Relaxed structures from a DFT study of Mg on Zn's site in ZnO (P63mc)

They can include metastable forms and reference structures, such as a clean host or a free molecule. Learned potentials proposed many of the starting structures, and made any amorphous part.

A periodic cell (MgO70Zn69), relaxed in HSE06:
140
Lattice="0 11.2562 -5.221 8.1234 -8.4421 -5.221 -8.1234 -8.4421 -5.221" pbc="T T T"
O 0 -9.378 -13.682
O 0.001 -3.753 -13.682
Zn 0.006 -7.5 -13.057
Zn -1.624 -4.69 -13.058
Zn 1.625 -4.697 -13.056
Zn -3.248 -1.877 -13.057
Zn 0.001 -1.877 -13.057
Zn 3.248 -1.877 -13.057
O 0 -13.13 -11.071
O -1.625 -10.317 -11.07
O 1.625 -10.317 -11.072
O -3.249 -7.504 -11.069
O 0.001 -7.503 -11.071
O 3.248 -7.503 -11.071
O -1.624 -4.69 -11.071
O 1.625 -4.691 -11.07
O -3.247 -1.877 -11.07
O 0.001 -1.877 -11.07
O 3.248 -1.877 -11.07
O -4.882 0.943 -11.065
O -1.623 0.937 -11.07
O 1.625 0.938 -11.07
O 4.872 0.937 -11.07
Mg -6.499 1.876 -10.454
Zn 0.005 -15.006 -10.449
Zn -1.625 -12.194 -10.446
Zn 1.624 -12.192 -10.447
Zn 0 -9.379 -10.447
Zn -1.624 -6.566 -10.446
Zn 1.625 -6.566 -10.444
Zn -3.249 -3.753 -10.446
Zn 0 -3.752 -10.446
Zn 3.249 -3.752 -10.446
Zn -4.869 -0.935 -10.449
Zn -1.623 -0.939 -10.445
Zn 1.625 -0.938 -10.445
Zn 4.872 -0.939 -10.445
Zn -3.249 1.871 -10.449
Zn 0.001 1.876 -10.444
Zn 3.249 1.876 -10.444
Zn 6.499 1.871 -10.449
O -1.624 -12.194 -8.46
O 1.625 -12.194 -8.46
O -3.248 -9.38 -8.458
O 0.001 -9.379 -8.46
O 3.249 -9.379 -8.46
O -4.874 -6.564 -8.459
O -1.625 -6.566 -8.459
O 1.625 -6.565 -8.458
O 4.874 -6.566 -8.459
O -6.499 -3.751 -8.46
O -3.249 -3.751 -8.46
O 0 -3.751 -8.459
O 3.249 -3.751 -8.459
O 6.498 -3.751 -8.46
O -4.874 -0.936 -8.461
O -1.624 -0.938 -8.459
O 1.625 -0.938 -8.459
O 4.873 -0.938 -8.459
O -6.499 1.876 -8.48
O -3.251 1.876 -8.46
O 0 1.876 -8.458
O 3.249 1.876 -8.458
O 6.5 1.875 -8.46
O -4.876 4.689 -8.461
O -1.625 4.689 -8.46
O 1.625 4.69 -8.459
O 4.874 4.689 -8.459
Zn -4.868 -10.321 -7.83
Zn -1.623 -10.319 -7.836
Zn 1.625 -10.318 -7.835
Zn 4.872 -10.319 -7.836
Zn -3.249 -7.504 -7.835
Zn 0 -7.504 -7.835
Zn 3.249 -7.504 -7.834
Zn -4.874 -4.687 -7.837
Zn -1.625 -4.689 -7.835
Zn 1.625 -4.689 -7.834
Zn 4.874 -4.689 -7.835
Zn -6.499 -1.874 -7.838
Zn -3.25 -1.874 -7.836
Zn 0.001 -1.875 -7.832
Zn 3.248 -1.875 -7.832
Zn 6.499 -1.874 -7.836
Zn -4.88 0.942 -7.836
Zn -1.626 0.939 -7.835
Zn 1.625 0.937 -7.832
Zn 4.875 0.939 -7.835
Zn -3.25 3.752 -7.837
Zn 0 3.752 -7.835
Zn 3.249 3.752 -7.835
Zn -1.627 6.565 -7.836
Zn 1.625 6.566 -7.834
O -6.499 -7.513 -5.844
O -3.252 -7.505 -5.848
O -0.001 -7.504 -5.848
O 3.25 -7.504 -5.848
O 6.501 -7.505 -5.848
O -4.874 -4.688 -5.85
O -1.625 -4.69 -5.849
O 1.625 -4.69 -5.848
O 4.874 -4.69 -5.849
O -3.249 -1.875 -5.849
O 0.001 -1.875 -5.845
O 3.248 -1.875 -5.845
O -1.625 0.938 -5.848
O 1.625 0.936 -5.845
O -3.25 3.752 -5.85
O 0 3.753 -5.848
O 3.249 3.753 -5.848
O -1.627 6.566 -5.849
O 1.625 6.569 -5.848
O 0.008 9.385 -5.844
Zn -4.879 -6.563 -5.228
Zn -1.627 -6.567 -5.225
Zn 1.624 -6.566 -5.224
Zn 4.876 -6.567 -5.225
Zn -3.249 -3.752 -5.225
Zn -0.001 -3.752 -5.224
Zn 3.249 -3.752 -5.224
Zn -4.874 -0.937 -5.226
Zn -1.625 -0.938 -5.224
Zn 1.625 -0.938 -5.214
Zn 4.874 -0.938 -5.224
Zn -3.25 1.876 -5.225
Zn 0 1.876 -5.224
Zn 3.249 1.876 -5.224
Zn -1.626 4.69 -5.225
Zn 1.624 4.693 -5.226
Zn -0.005 7.507 -5.228
O -3.251 -3.752 -3.239
O -0.001 -3.753 -3.237
O 3.25 -3.753 -3.237
O -1.627 -0.938 -3.238
O 1.625 -0.938 -3.224
O -0.001 1.878 -3.238
Zn -0.007 -1.879 -2.609
Zn -1.625 0.939 -2.614
Zn 1.624 0.946 -2.609
Zn -0.001 3.755 -2.616

A periodic cell (MgO70Zn69), relaxed in DD-r2SCAN (23.1% exact exchange):
140
Lattice="0 11.1744 -5.1763 8.0644 -8.3808 -5.1763 -8.0644 -8.3808 -5.1763" pbc="T T T"
O -0.001 -9.31 -13.563
O 0.001 -3.726 -13.563
Zn 0.005 -7.446 -12.945
Zn -1.612 -4.657 -12.947
Zn 1.612 -4.662 -12.945
Zn -3.224 -1.864 -12.946
Zn 0.001 -1.864 -12.946
Zn 3.224 -1.864 -12.946
O 0 -13.034 -10.975
O -1.614 -10.243 -10.974
O 1.612 -10.242 -10.976
O -3.226 -7.449 -10.973
O 0 -7.449 -10.974
O 3.224 -7.449 -10.974
O -1.612 -4.656 -10.975
O 1.612 -4.657 -10.974
O -3.224 -1.863 -10.974
O 0.001 -1.863 -10.974
O 3.224 -1.863 -10.974
O -4.845 0.935 -10.97
O -1.611 0.93 -10.974
O 1.612 0.931 -10.974
O 4.836 0.93 -10.974
Zn 0.004 -14.896 -10.36
Zn -1.614 -12.105 -10.358
Zn 1.612 -12.103 -10.358
Zn 0 -9.311 -10.358
Zn -1.613 -6.518 -10.357
Zn 1.612 -6.519 -10.355
Zn -3.225 -3.726 -10.358
Zn 0 -3.725 -10.357
Zn 3.225 -3.725 -10.357
Zn -4.834 -0.929 -10.36
Zn -1.611 -0.932 -10.356
Zn 1.612 -0.931 -10.356
Zn 4.836 -0.932 -10.356
Mg -6.452 1.863 -10.366
Zn -3.225 1.857 -10.36
Zn 0 1.862 -10.355
Zn 3.224 1.862 -10.355
Zn 6.45 1.857 -10.36
O -1.612 -12.106 -8.386
O 1.612 -12.105 -8.387
O -3.224 -9.312 -8.385
O 0 -9.311 -8.387
O 3.224 -9.311 -8.387
O -4.838 -6.517 -8.385
O -1.613 -6.518 -8.386
O 1.612 -6.518 -8.384
O 4.838 -6.518 -8.385
O -6.452 -3.724 -8.386
O -3.225 -3.723 -8.386
O 0 -3.724 -8.385
O 3.225 -3.724 -8.385
O 6.45 -3.723 -8.386
O -4.839 -0.929 -8.387
O -1.612 -0.931 -8.385
O 1.612 -0.931 -8.385
O 4.837 -0.931 -8.385
O -6.452 1.863 -8.405
O -3.227 1.862 -8.387
O 0 1.862 -8.384
O 3.225 1.862 -8.384
O 6.452 1.862 -8.387
O -4.84 4.655 -8.387
O -1.614 4.655 -8.386
O 1.612 4.656 -8.385
O 4.838 4.655 -8.386
Zn -4.832 -10.247 -7.765
Zn -1.611 -10.244 -7.769
Zn 1.612 -10.243 -7.769
Zn 4.836 -10.244 -7.769
Zn -3.226 -7.449 -7.768
Zn -0.001 -7.449 -7.768
Zn 3.225 -7.45 -7.768
Zn -4.838 -4.653 -7.77
Zn -1.613 -4.655 -7.769
Zn 1.612 -4.655 -7.768
Zn 4.838 -4.655 -7.769
Zn -6.452 -1.861 -7.772
Zn -3.227 -1.861 -7.77
Zn 0 -1.862 -7.766
Zn 3.224 -1.862 -7.766
Zn 6.451 -1.861 -7.77
Zn -4.844 0.935 -7.769
Zn -1.614 0.932 -7.769
Zn 1.612 0.93 -7.766
Zn 4.839 0.932 -7.769
Zn -3.227 3.724 -7.771
Zn -0.001 3.725 -7.769
Zn 3.225 3.725 -7.769
Zn -1.615 6.517 -7.77
Zn 1.612 6.518 -7.768
O -6.452 -7.456 -5.794
O -3.228 -7.451 -5.797
O 6.453 -7.451 -5.797
O -0.001 -7.45 -5.797
O 3.226 -7.45 -5.797
O -4.839 -4.654 -5.799
O -1.613 -4.657 -5.797
O 1.612 -4.656 -5.796
O 4.838 -4.657 -5.797
O -3.226 -1.862 -5.798
O 0.001 -1.862 -5.794
O 3.224 -1.862 -5.794
O -1.614 0.931 -5.797
O 1.612 0.929 -5.794
O -3.227 3.724 -5.798
O 0 3.725 -5.797
O 3.225 3.725 -5.797
O -1.616 6.517 -5.798
O 1.612 6.521 -5.796
O 0.005 9.316 -5.794
Zn -4.843 -6.515 -5.184
Zn -1.615 -6.52 -5.181
Zn 1.612 -6.519 -5.18
Zn 4.84 -6.52 -5.181
Zn -3.226 -3.724 -5.181
Zn -0.001 -3.725 -5.18
Zn 3.226 -3.725 -5.18
Zn -4.839 -0.931 -5.182
Zn -1.613 -0.931 -5.18
Zn 1.612 -0.932 -5.17
Zn 4.838 -0.931 -5.18
Zn -3.227 1.862 -5.181
Zn -0.001 1.863 -5.181
Zn 3.225 1.863 -5.181
Zn -1.614 4.655 -5.181
Zn 1.612 4.658 -5.182
Zn -0.006 7.452 -5.184
O -3.227 -3.725 -3.21
O -0.002 -3.726 -3.209
O 3.226 -3.726 -3.209
O -1.615 -0.931 -3.209
O 1.612 -0.931 -3.196
O -0.002 1.864 -3.209
Zn -0.007 -1.866 -2.588
Zn -1.614 0.932 -2.592
Zn 1.612 0.939 -2.589
Zn -0.001 3.727 -2.594

A periodic cell (MgO70Zn69), relaxed in r2SCAN:
140
Lattice="0 11.2083 -5.2113 8.0889 -8.4062 -5.2113 -8.0889 -8.4062 -5.2113" pbc="T T T"
O -0.001 -9.338 -13.658
O 0.001 -3.737 -13.658
Zn 0.006 -7.468 -13.029
Zn -1.617 -4.671 -13.032
Zn 1.617 -4.677 -13.028
Zn -3.234 -1.87 -13.031
Zn 0.001 -1.87 -13.031
Zn 3.234 -1.869 -13.03
O -0.001 -13.073 -11.053
O -1.619 -10.273 -11.052
O 1.617 -10.272 -11.054
O -3.236 -7.472 -11.051
O 0 -7.471 -11.051
O 3.234 -7.471 -11.051
O -1.617 -4.671 -11.053
O 1.617 -4.672 -11.051
O -3.233 -1.87 -11.052
O 0.001 -1.869 -11.052
O 3.234 -1.869 -11.052
O -1.615 0.932 -11.052
O 1.617 0.933 -11.051
O 4.85 0.932 -11.052
O -4.858 0.937 -11.047
Zn 0.004 -14.94 -10.428
Zn -1.619 -12.141 -10.425
Zn 1.617 -12.14 -10.425
Zn 0 -9.34 -10.425
Zn -1.618 -6.538 -10.424
Zn 1.617 -6.539 -10.421
Zn -3.235 -3.738 -10.425
Zn 0 -3.737 -10.424
Zn 3.235 -3.737 -10.424
Zn -4.847 -0.933 -10.428
Zn -1.616 -0.936 -10.423
Zn 1.617 -0.934 -10.423
Zn 4.85 -0.936 -10.423
Mg -6.471 1.868 -10.434
Zn -3.234 1.862 -10.428
Zn 0.001 1.868 -10.422
Zn 3.234 1.868 -10.422
Zn 6.469 1.862 -10.428
O -6.471 1.868 -8.464
O -1.617 -12.143 -8.446
O 1.617 -12.142 -8.447
O -3.233 -9.34 -8.445
O 0.001 -9.339 -8.446
O 3.234 -9.339 -8.446
O -4.852 -6.536 -8.445
O -1.618 -6.538 -8.445
O 1.617 -6.537 -8.443
O 4.853 -6.538 -8.445
O -6.472 -3.735 -8.447
O -3.235 -3.734 -8.446
O 0 -3.735 -8.445
O 3.235 -3.735 -8.445
O 6.469 -3.734 -8.446
O -4.853 -0.932 -8.447
O -1.617 -0.934 -8.445
O 1.617 -0.934 -8.444
O 4.851 -0.934 -8.445
O -3.237 1.867 -8.447
O 0 1.868 -8.444
O 3.234 1.868 -8.444
O 6.472 1.867 -8.447
O -4.855 4.669 -8.447
O -1.619 4.669 -8.446
O 1.617 4.67 -8.445
O 4.853 4.669 -8.446
Zn -4.846 -10.278 -7.814
Zn -1.615 -10.275 -7.819
Zn 1.617 -10.274 -7.818
Zn 4.85 -10.275 -7.819
Zn -3.236 -7.472 -7.817
Zn -0.001 -7.472 -7.817
Zn 3.235 -7.472 -7.817
Zn -4.853 -4.667 -7.82
Zn -1.618 -4.669 -7.818
Zn 1.617 -4.669 -7.817
Zn 4.853 -4.669 -7.818
Zn -6.472 -1.866 -7.822
Zn -3.236 -1.866 -7.819
Zn 0 -1.867 -7.815
Zn 3.234 -1.867 -7.815
Zn 6.471 -1.866 -7.819
Zn -4.86 0.938 -7.817
Zn -1.62 0.935 -7.818
Zn 1.617 0.933 -7.815
Zn 4.854 0.935 -7.818
Zn -3.237 3.735 -7.821
Zn -0.001 3.736 -7.818
Zn 3.235 3.736 -7.818
Zn -1.621 6.537 -7.819
Zn 1.617 6.538 -7.817
O -6.472 -7.478 -5.837
O -3.238 -7.474 -5.839
O -0.001 -7.473 -5.839
O 3.235 -7.473 -5.839
O 6.473 -7.474 -5.839
O -4.854 -4.667 -5.841
O -1.618 -4.671 -5.84
O 1.617 -4.67 -5.839
O 4.853 -4.671 -5.84
O -3.236 -1.867 -5.84
O 0.001 -1.868 -5.836
O 3.233 -1.868 -5.836
O -1.618 0.934 -5.84
O 1.617 0.932 -5.836
O -3.237 3.735 -5.841
O 0 3.737 -5.84
O 3.235 3.737 -5.84
O -1.621 6.536 -5.841
O 1.617 6.541 -5.839
O 0.004 9.343 -5.836
Zn -4.859 -6.534 -5.217
Zn -1.62 -6.54 -5.213
Zn 1.617 -6.539 -5.212
Zn 4.855 -6.54 -5.213
Zn -3.235 -3.735 -5.213
Zn -0.001 -3.737 -5.212
Zn 3.235 -3.737 -5.212
Zn -4.854 -0.934 -5.214
Zn -1.618 -0.934 -5.212
Zn 1.617 -0.935 -5.2
Zn 4.853 -0.934 -5.212
Zn -3.236 1.868 -5.213
Zn -0.001 1.868 -5.213
Zn 3.235 1.868 -5.213
Zn -1.62 4.669 -5.213
Zn 1.617 4.672 -5.214
Zn -0.007 7.474 -5.217
O -3.237 -3.736 -3.235
O -0.002 -3.738 -3.234
O 3.236 -3.738 -3.234
O -1.621 -0.933 -3.234
O 1.617 -0.934 -3.219
O -0.002 1.87 -3.234
Zn -0.009 -1.872 -2.603
Zn -1.619 0.935 -2.606
Zn 1.617 0.944 -2.603
Zn -0.001 3.739 -2.609
